Relaxed structures: R-3m LaCuO2(01-12) on R-3m CuGaO2(01-12)

3 cells of LaCuO2(01-12) on 4 of CuGaO2(01-12), with [01-1-1] along [2-1-10]; the film is strained by +4.0% and −2.2% in the plane and −0.3% along its normal. The learned potential PET-MAD placed the film on the substrate, for up to three pairs of terminations. DFT then relaxed up to 6 Å on each side of the interface, with the rest of the substrate held and the rest of the film rigid, and the same atoms of each slab alone.

The interface (54 Cu, 36 Ga, 18 La and 108 O atoms), relaxed in r2SCAN+rVV10:
216
Lattice="5.92 0 0 0 11.9525 0 0 0 51.84" pbc="T T F"
O 2.959 1.851 6.569
O 5.919 1.851 6.569
O 2.959 7.828 6.569
O 5.919 7.828 6.569
Cu 0.001 0.082 7.138
Cu 2.961 0.082 7.138
Cu 0.001 6.058 7.138
Cu 2.961 6.058 7.138
Ga 1.479 2.864 7.156
Ga 4.439 2.864 7.156
Ga 1.479 8.841 7.156
Ga 4.439 8.841 7.156
O 0.001 4.229 7.523
O 2.961 4.229 7.523
O 0.001 10.205 7.523
O 2.961 10.205 7.523
O 1.481 2.615 9.073
O 4.441 2.615 9.073
O 1.481 8.591 9.073
O 4.441 8.591 9.073
Ga 0 3.848 9.507
Ga 2.96 3.848 9.507
Ga 0 9.824 9.507
Ga 2.96 9.824 9.507
Cu 1.483 0.838 9.574
Cu 4.442 0.838 9.574
Cu 1.483 6.814 9.574
Cu 4.442 6.814 9.574
O 1.481 5.037 10.047
O 4.441 5.037 10.047
O 1.481 11.013 10.047
O 4.441 11.013 10.047
O 0 3.352 11.446
O 2.96 3.352 11.446
O 0 9.328 11.446
O 2.96 9.328 11.446
Cu 0 1.578 11.975
Cu 2.96 1.578 11.975
Ga 1.48 4.566 11.975
Ga 4.44 4.566 11.975
Cu 0 7.554 11.975
Cu 2.96 7.554 11.975
Ga 1.48 10.543 11.975
Ga 4.44 10.543 11.975
O 0 5.78 12.505
O 2.96 5.78 12.505
O 0 11.757 12.505
O 2.96 11.757 12.505
O 1.48 4.085 13.902
O 4.44 4.085 13.902
O 1.48 10.061 13.902
O 4.44 10.061 13.902
Cu 1.48 2.311 14.432
Cu 4.44 2.311 14.432
Ga 0 5.299 14.432
Ga 2.96 5.299 14.432
Cu 1.48 8.287 14.432
Cu 4.44 8.287 14.432
Ga 0 11.276 14.432
Ga 2.96 11.276 14.432
O 1.48 0.537 14.961
O 4.44 0.537 14.961
O 1.48 6.513 14.961
O 4.44 6.513 14.961
O 0 4.818 16.359
O 2.96 4.818 16.359
O 0 10.794 16.359
O 2.96 10.794 16.359
Ga 1.48 0.056 16.888
Ga 4.44 0.056 16.888
Cu 0 3.044 16.888
Cu 2.96 3.044 16.888
Ga 1.48 6.032 16.888
Ga 4.44 6.032 16.888
Cu 0 9.021 16.888
Cu 2.96 9.021 16.888
O 0 1.27 17.417
O 2.96 1.27 17.417
O 0 7.246 17.417
O 2.96 7.246 17.417
O 1.48 5.551 18.815
O 4.44 5.551 18.815
O 1.48 11.527 18.815
O 4.44 11.527 18.815
Ga 0 0.789 19.344
Ga 2.96 0.789 19.344
Cu 1.48 3.777 19.344
Cu 4.44 3.777 19.344
Ga 0 6.765 19.344
Ga 2.96 6.765 19.344
Cu 1.48 9.754 19.344
Cu 4.44 9.754 19.344
O 1.48 2.003 19.874
O 4.44 2.003 19.874
O 1.48 7.979 19.874
O 4.44 7.979 19.874
O 0 0.308 21.271
O 2.96 0.308 21.271
O 0 6.284 21.271
O 2.96 6.284 21.271
Ga 1.48 1.522 21.801
Ga 4.44 1.522 21.801
Cu 0 4.51 21.801
Cu 2.96 4.51 21.801
Ga 1.48 7.498 21.801
Ga 4.44 7.498 21.801
Cu 0 10.486 21.801
Cu 2.96 10.486 21.801
O 2.968 2.731 22.336
O 5.907 2.729 22.347
O 2.97 8.713 22.299
O 5.912 8.711 22.298
O 1.483 7.036 23.695
O 4.44 7.002 23.71
O 4.426 1.043 23.773
O 1.483 1.084 23.76
Cu 1.471 5.253 24.16
Ga 5.904 8.243 24.211
Ga 2.983 8.266 24.214
Cu 1.485 11.261 24.18
Ga 5.888 2.247 24.308
Ga 2.973 2.274 24.284
Cu 4.432 5.225 24.252
Cu 4.439 11.216 24.285
O 1.479 9.49 24.621
O 1.476 3.476 24.705
O 4.42 3.455 24.843
O 4.451 9.439 24.761
O 0.066 7.789 26.113
O 2.906 7.817 26.111
O 0.006 1.834 26.312
O 2.914 1.844 26.416
Cu 2.844 6.012 26.361
Ga 1.456 9.168 26.496
Ga 1.453 3.206 26.589
Cu 0.098 6.023 26.593
Cu 2.937 11.914 26.619
Cu 0.018 -0.001 26.74
Ga 4.48 8.899 26.8
Ga 4.445 3.148 26.895
O 2.881 4.351 27.134
O 0.05 4.304 27.162
O 0.014 10.144 27.19
O 2.937 10.122 27.183
O 4.411 7.893 28.503
O 4.343 3.022 28.837
Cu 0.128 7.583 29.242
O 4.168 11.563 29.328
La 3.066 5.412 29.421
La 2.835 1.378 29.521
Cu 0.064 3.315 29.523
La 3.068 9.55 29.628
Cu 5.866 11.486 29.752
O 1.737 7.331 30.03
O 1.727 3.612 30.13
O 1.637 11.353 30.258
O 3.145 5.461 31.805
O 3.05 1.484 31.888
O 3.068 9.393 32.006
Cu 4.73 1.489 32.536
La 1.798 3.462 32.546
Cu 4.781 5.444 32.516
La 1.762 7.417 32.518
Cu 4.735 9.393 32.639
La 1.76 11.429 32.603
O 0.465 1.491 33.23
O 0.505 5.44 33.217
O 0.491 9.397 33.24
O 1.944 3.443 34.985
O 1.944 7.427 34.985
O 1.944 11.411 34.985
La 0.656 1.466 35.644
Cu 3.613 3.459 35.641
La 0.656 5.45 35.644
Cu 3.613 7.444 35.641
La 0.656 9.434 35.644
Cu 3.613 11.428 35.641
O 5.28 3.472 36.302
O 5.28 7.456 36.302
O 5.28 11.441 36.302
O 0.758 1.451 38.063
O 0.758 5.435 38.063
O 0.758 9.419 38.063
Cu 2.427 1.467 38.719
La 5.39 3.458 38.722
Cu 2.427 5.452 38.719
La 5.39 7.442 38.722
Cu 2.427 9.436 38.719
La 5.39 11.426 38.722
O 4.094 1.48 39.38
O 4.094 5.464 39.38
O 4.094 9.448 39.38
O 5.492 3.465 41.129
O 5.492 7.449 41.129
O 5.492 11.433 41.129
La 4.22 1.472 41.8
Cu 1.233 3.461 41.801
La 4.22 5.456 41.8
Cu 1.233 7.445 41.801
La 4.22 9.44 41.8
Cu 1.233 11.429 41.801
O 2.898 3.463 42.478
O 2.898 7.447 42.478
O 2.898 11.432 42.478
O 4.344 1.471 44.167
O 4.344 5.455 44.167
O 4.344 9.439 44.167
Cu 0.136 1.468 44.688
Cu 0.136 5.452 44.688
Cu 0.136 9.437 44.688
La 2.942 3.464 44.801
La 2.942 7.448 44.801
La 2.942 11.432 44.801
O 1.809 1.477 45.29
O 1.809 5.461 45.29
O 1.809 9.445 45.29

The strained slab of R-3m LaCuO2(01-12) alone (18 Cu, 18 La and 36 O atoms), relaxed in r2SCAN+rVV10:
72
Lattice="5.92 0 0 0 11.9525 0 0 0 30.24" pbc="T T F"
O 4.144 3.444 6.974
O 4.145 7.428 6.974
O 4.144 11.412 6.974
La 3.014 1.453 7.499
La 3.014 5.437 7.499
La 3.014 9.421 7.499
Cu 5.814 3.444 7.576
Cu 5.814 7.428 7.576
Cu 5.814 11.412 7.577
O 1.596 3.445 8.109
O 1.597 7.428 8.109
O 1.596 11.412 8.109
O 3.061 1.453 9.819
O 3.061 5.436 9.82
O 3.062 9.421 9.819
Cu 4.723 1.453 10.486
La 1.728 3.445 10.495
Cu 4.723 5.437 10.487
La 1.729 7.429 10.495
Cu 4.723 9.421 10.486
La 1.729 11.413 10.495
O 0.454 1.453 11.165
O 0.454 5.437 11.165
O 0.455 9.421 11.165
O 1.868 3.437 12.924
O 1.868 7.422 12.924
O 1.868 11.406 12.924
La 0.58 1.46 13.583
Cu 3.537 3.454 13.58
La 0.58 5.444 13.583
Cu 3.537 7.438 13.58
La 0.58 9.429 13.583
Cu 3.537 11.422 13.58
O 5.204 3.466 14.241
O 5.204 7.451 14.241
O 5.204 11.435 14.241
O 0.682 1.445 16.002
O 0.682 5.429 16.002
O 0.682 9.414 16.002
Cu 2.351 1.462 16.658
La 5.314 3.452 16.661
Cu 2.351 5.446 16.658
La 5.314 7.437 16.661
Cu 2.351 9.43 16.658
La 5.314 11.421 16.661
O 4.018 1.474 17.32
O 4.018 5.459 17.32
O 4.018 9.443 17.32
O 5.415 3.459 19.068
O 5.415 7.443 19.068
O 5.415 11.428 19.068
La 4.143 1.466 19.739
Cu 1.157 3.455 19.741
La 4.143 5.45 19.739
Cu 1.157 7.439 19.741
La 4.143 9.435 19.739
Cu 1.157 11.424 19.741
O 2.822 3.458 20.417
O 2.822 7.442 20.417
O 2.822 11.426 20.417
O 4.268 1.465 22.106
O 4.268 5.449 22.106
O 4.268 9.434 22.106
Cu 0.06 1.462 22.627
Cu 0.06 5.447 22.627
Cu 0.06 9.431 22.627
La 2.866 3.458 22.74
La 2.866 7.442 22.74
La 2.866 11.426 22.74
O 1.733 1.471 23.229
O 1.733 5.455 23.229
O 1.733 9.439 23.229
